Relaxed structures: P63/mmc WS2(0001) on Fm-3m GeTe(111)

7 cells of WS2(0001) on 4 of GeTe(111), with [41-50] along [01-1]; the film is strained by +0.3% and +0.3% in the plane and +0.4% along its normal. The learned potential PET-MAD placed the film on the substrate, for up to three pairs of terminations. DFT then relaxed up to 6 Å on each side of the interface, with the rest of the substrate held and the rest of the film rigid, and the same atoms of each slab alone.

The strained slab of P63/mmc WS2(0001) alone (56 S and 28 W atoms), relaxed in r2SCAN+rVV10:
84
Lattice="4.2036 7.2808 0 -8.4071 0 0 0 0 35.84" pbc="T T F"
S -0.655 0.564 7.073
S -6.059 1.604 7.073
S -3.057 2.644 7.073
S -0.054 3.684 7.073
S -5.459 4.724 7.073
S -2.456 5.764 7.073
S 0.547 6.805 7.073
W -7.261 0.217 8.632
W -4.258 1.257 8.632
W -1.256 2.297 8.632
W 1.747 3.337 8.633
W -3.658 4.377 8.632
W -0.655 5.417 8.632
W 2.347 6.458 8.632
S -0.656 0.565 10.192
S -6.061 1.604 10.191
S -3.058 2.645 10.191
S -0.055 3.685 10.191
S -5.46 4.725 10.191
S -2.458 5.765 10.191
S 0.545 6.805 10.191
S -7.262 0.215 13.242
S -4.26 1.256 13.242
S -1.257 2.296 13.242
S 1.746 3.336 13.242
S -3.659 4.376 13.242
S -0.656 5.416 13.242
S 2.346 6.456 13.242
W -0.656 0.563 14.803
W -6.06 1.603 14.803
W -3.058 2.643 14.803
W -0.055 3.683 14.803
W -5.46 4.723 14.803
W -2.457 5.763 14.803
W 0.545 6.804 14.803
S -7.262 0.215 16.364
S -4.26 1.255 16.364
S -1.257 2.295 16.364
S 1.745 3.336 16.364
S -3.659 4.376 16.364
S -0.657 5.416 16.364
S 2.346 6.456 16.364
S -0.656 0.561 19.48
S -6.06 1.601 19.48
S -3.058 2.641 19.48
S -0.055 3.682 19.48
S -5.46 4.722 19.48
S -2.457 5.762 19.48
S 0.545 6.802 19.48
W -7.262 0.214 21.038
W -4.26 1.254 21.038
W -1.257 2.294 21.038
W 1.745 3.334 21.038
W -3.659 4.375 21.038
W -0.657 5.415 21.038
W 2.346 6.455 21.038
S -0.655 0.561 22.597
S -6.06 1.602 22.597
S -3.057 2.642 22.597
S -0.055 3.682 22.597
S -5.459 4.722 22.597
S -2.457 5.762 22.597
S 0.546 6.802 22.597
S -7.263 0.218 25.648
S -4.26 1.258 25.648
S -1.258 2.298 25.648
S 1.745 3.338 25.648
S -3.66 4.378 25.648
S -0.657 5.418 25.648
S 2.346 6.458 25.648
W -0.655 0.564 27.207
W -6.06 1.604 27.207
W -3.058 2.644 27.207
W -0.055 3.684 27.207
W -5.46 4.724 27.207
W -2.457 5.764 27.207
W 0.546 6.804 27.207
S -7.261 0.218 28.767
S -4.259 1.258 28.767
S -1.256 2.298 28.767
S 1.746 3.338 28.767
S -3.658 4.378 28.767
S -0.656 5.418 28.767
S 2.347 6.459 28.767
